Relaxed surfaces of NiPtSi (P4/nmm)

Miller indices refer to the conventional cell with roughly a = 3.6 Å, c = 6.0 Å. A slab's termination, or an adsorbate's site, needn't be the most stable one. Unless it was free, the lattice is the bulk crystal's, which may come from another functional.

A (111) slab (8 Ni, 8 Pt and 8 Si atoms), relaxed in RPBE:
24
Lattice="5.0981 0 0 2.549 6.6163 0 0 0 22.476" pbc="T T F"
Si 2.549 6.519 7.267
Pt 2.549 0.506 7.436
Ni 3.846 4.664 7.706
Ni 6.35 4.664 7.706
Pt 5.098 2.156 8.05
Si 2.549 2.783 8.183
Si 5.098 5.574 9.423
Pt 2.549 6.185 9.796
Ni 3.807 3.661 10.043
Ni 6.389 3.661 10.043
Pt 2.549 1.144 10.466
Si 5.098 1.82 10.619
Si 2.549 4.539 11.857
Pt 5.098 5.215 12.01
Ni 1.258 2.697 12.433
Ni 3.84 2.697 12.433
Pt 5.098 0.173 12.68
Si 2.549 0.784 13.053
Si 5.098 3.575 14.293
Pt 2.549 4.202 14.426
Ni 1.297 1.694 14.77
Ni 3.801 1.694 14.77
Pt 5.098 5.853 15.04
Si 2.549 6.456 15.209

A (111) slab with H added as an adsorbate (1 H, 8 Ni, 8 Pt and 8 Si atoms), relaxed in RPBE with the first 13 atoms held:
25
Lattice="5.0981 0 0 2.549 6.6163 0 0 0 22.476" pbc="T T F"
Si 2.549 6.519 6.017
Pt 2.549 0.506 6.186
Ni 3.846 4.664 6.456
Ni 6.35 4.664 6.456
Pt 5.098 2.156 6.8
Si 2.549 2.783 6.933
Si 5.098 5.574 8.173
Pt 2.549 6.185 8.546
Ni 3.807 3.661 8.793
Ni 6.389 3.661 8.793
Pt 2.549 1.144 9.216
Si 5.098 1.82 9.369
Si 2.549 4.539 10.607
Pt 5.098 5.217 10.745
Ni 1.254 2.697 11.189
Ni 3.844 2.697 11.189
Pt 5.098 0.181 11.449
Si 2.549 0.797 11.772
Si 5.098 3.527 13.078
Pt 2.549 4.21 13.156
Ni 1.294 1.647 13.564
Ni 3.804 1.647 13.564
Pt 5.098 5.799 13.733
Si 2.549 6.419 13.992
H 2.549 1.803 14.576

A (111) slab with H added as an adsorbate (1 H, 8 Ni, 8 Pt and 8 Si atoms), relaxed in RPBE with the first 13 atoms held:
25
Lattice="5.0981 0 0 2.549 6.6163 0 0 0 22.476" pbc="T T F"
Si 2.549 6.519 6.017
Pt 2.549 0.506 6.186
Ni 3.846 4.664 6.456
Ni 6.35 4.664 6.456
Pt 5.098 2.156 6.8
Si 2.549 2.783 6.933
Si 5.098 5.574 8.173
Pt 2.549 6.185 8.546
Ni 3.807 3.661 8.793
Ni 6.389 3.661 8.793
Pt 2.549 1.144 9.216
Si 5.098 1.82 9.369
Si 2.549 4.539 10.607
Pt 5.098 5.196 10.906
Ni 1.258 2.69 11.17
Ni 3.84 2.69 11.17
Pt 5.098 0.155 11.456
Si 2.549 0.821 11.758
Si 5.098 3.526 13.045
Pt 2.549 4.15 13.181
Ni 1.292 1.657 13.514
Ni 3.806 1.657 13.514
Pt 5.098 5.789 13.845
Si 2.549 6.419 13.934
H 5.098 5.885 15.424
